Relaxed surfaces of Ca3SiO5 (P4/ncc)

Miller indices refer to the conventional cell with roughly a = 6.6 Å, c = 10.3 Å. A slab's termination, or an adsorbate's site, needn't be the most stable one. Unless it was free, the lattice is the bulk crystal's, which may come from another functional.

A (102) slab (36 Ca, 60 O and 12 Si atoms), relaxed in r2SCAN with the first 44 atoms held:
108
Lattice="6.8524 0 0 0 17.0403 0 0 0 27.219" pbc="T T F"
Ca 3.192 4.702 11.434
Ca 0.234 13.222 11.434
O 6.386 1.926 11.564
O 2.96 7.102 11.582
O 3.893 10.446 11.564
O 0.466 15.622 11.582
Ca 6.618 4.325 11.713
Ca 3.66 12.845 11.713
O 0.466 6.518 12.014
O 2.96 15.038 12.014
Ca 5.139 7.254 12.399
Ca 5.139 15.774 12.399
O 2.076 0.465 12.644
Si 1.713 7.396 12.591
O 1.35 8.985 12.644
Si 1.713 15.916 12.591
O 1.713 3.447 13.012
O 1.713 11.967 13.012
O 4.776 5.057 13.093
O 5.502 13.577 13.093
Ca 3.66 1.947 13.47
Ca 6.618 10.467 13.47
Ca 0.234 1.57 13.749
Ca 3.192 10.09 13.749
O 2.076 6.98 14.126
O 1.35 15.5 14.126
O 5.139 0.07 14.207
O 5.139 8.59 14.207
O 5.502 3.052 14.575
Si 5.139 4.641 14.628
O 4.776 11.572 14.575
Si 5.139 13.161 14.628
Ca 1.713 4.783 14.82
Ca 1.713 13.303 14.82
O 6.386 5.519 15.205
O 3.893 14.039 15.205
Ca 0.234 7.711 15.506
Ca 3.192 16.231 15.506
O 3.893 4.935 15.637
O 6.386 13.455 15.637
O 2.96 1.591 15.655
O 0.466 10.111 15.655
Ca 3.66 7.334 15.785
Ca 6.618 15.855 15.785
O 2.439 3.285 7.737
O 0.987 11.805 7.737
Ca 3.298 1.38 8.02
O 0.275 5.147 7.974
Ca 0.128 9.901 8.02
O 3.152 13.667 7.974
Ca 4.969 4.447 8.441
Ca 5.309 12.968 8.441
Si 1.689 4.517 8.497
Si 1.738 13.037 8.497
O 2.84 5.687 8.607
O 0.586 14.207 8.607
O 5.259 2.225 8.984
O 5.02 10.746 8.984
O 1.94 0.192 9.2
O 1.486 8.712 9.2
Ca 3.459 7.589 9.468
Ca 6.82 16.109 9.468
Ca 0.197 6.829 9.729
Ca 3.229 15.349 9.729
O 1.392 4.068 10.076
O 2.035 12.588 10.076
O 4.864 0.045 10.341
O 5.2 5.56 10.301
O 5.415 8.565 10.341
O 5.078 14.08 10.301
Si 5.126 1.661 10.517
Si 5.152 10.181 10.517
Ca 1.69 1.831 10.798
Ca 1.736 10.352 10.798
O 3.867 2.452 11.19
O 6.412 10.972 11.19
O 0.441 1.065 16.029
O 2.985 9.585 16.029
Ca 5.116 1.685 16.421
Ca 5.162 10.205 16.421
Si 1.7 1.855 16.702
Si 1.726 10.375 16.702
O 1.438 3.471 16.878
O 1.652 6.476 16.918
O 1.989 11.991 16.878
O 1.774 14.997 16.918
O 5.461 7.969 17.143
O 4.818 16.489 17.143
Ca 6.656 5.207 17.49
Ca 3.623 13.727 17.49
Ca 3.394 4.447 17.751
Ca 0.033 12.968 17.751
O 5.366 3.324 18.019
O 4.913 11.844 18.019
O 1.833 1.291 18.235
O 1.593 9.811 18.235
O 4.013 6.349 18.612
O 6.266 14.87 18.612
Si 5.164 7.52 18.722
Si 5.115 16.04 18.722
Ca 1.883 7.589 18.778
Ca 1.543 16.109 18.778
Ca 6.724 2.136 19.199
O 6.578 6.89 19.245
Ca 3.554 10.656 19.199
O 3.701 15.41 19.245
O 5.866 0.232 19.482
O 4.413 8.752 19.482

A (001) slab (24 Ca, 40 O and 8 Si atoms), relaxed in r2SCAN:
72
Lattice="6.8524 0 0 0 6.8524 0 0 0 35.2738" pbc="T T F"
Ca 2.884 0.017 7.95
Ca 0.542 3.409 7.95
O 1.713 1.713 8.171
O 2.957 4.854 9.008
O 0.469 5.425 9.008
O 4.657 0.45 9.108
O 5.621 2.976 9.108
Ca 5.139 5.139 9.83
Si 5.139 1.713 10.013
Si 1.713 5.139 10.026
Ca 1.713 1.713 10.437
O 6.35 1.294 11.048
O 3.928 2.132 11.048
O 1.35 3.896 11.017
O 2.076 6.382 11.017
O 5.139 5.139 12.071
Ca 3.714 0.241 12.551
Ca 6.564 3.185 12.551
Ca 3.186 3.677 12.582
Ca 0.24 6.601 12.582
O 1.713 1.713 13.059
O 5.516 0.469 14.129
O 4.763 2.957 14.129
O 0.471 4.753 14.114
O 2.955 5.526 14.114
Ca 5.139 5.139 14.872
Si 5.139 1.713 15.112
Si 1.713 5.139 15.099
Ca 1.713 1.713 15.324
O 3.893 1.343 16.095
O 6.385 2.083 16.095
O 2.09 3.895 16.084
O 1.336 6.383 16.084
O 5.139 5.139 17.119
Ca 6.611 0.238 17.637
Ca 3.668 3.188 17.637
Ca 0.242 3.664 17.637
Ca 3.185 6.614 17.637
O 1.713 1.713 18.155
O 4.763 0.469 19.19
O 5.516 2.957 19.19
O 2.959 4.769 19.179
O 0.467 5.51 19.179
Ca 5.139 5.139 19.95
Si 5.139 1.713 20.175
Si 1.713 5.139 20.162
Ca 1.713 1.713 20.402
O 1.337 3.895 21.145
O 2.089 6.384 21.145
O 6.381 1.327 21.16
O 3.897 2.099 21.16
O 5.139 5.139 22.214
Ca 3.666 0.251 22.692
Ca 6.612 3.175 22.692
Ca 3.138 3.667 22.723
Ca 0.288 6.611 22.723
O 1.713 1.713 23.203
O 0.502 4.72 24.226
O 2.924 5.559 24.226
O 5.502 0.47 24.256
O 4.777 2.956 24.256
Ca 5.139 5.139 24.837
Si 5.139 1.713 25.247
Si 1.713 5.139 25.261
Ca 1.713 1.713 25.444
O 2.195 3.876 26.166
O 1.231 6.402 26.166
O 3.895 1.428 26.266
O 6.384 1.999 26.266
O 5.139 5.139 27.102
Ca 3.968 3.443 27.324
Ca 6.31 6.835 27.324
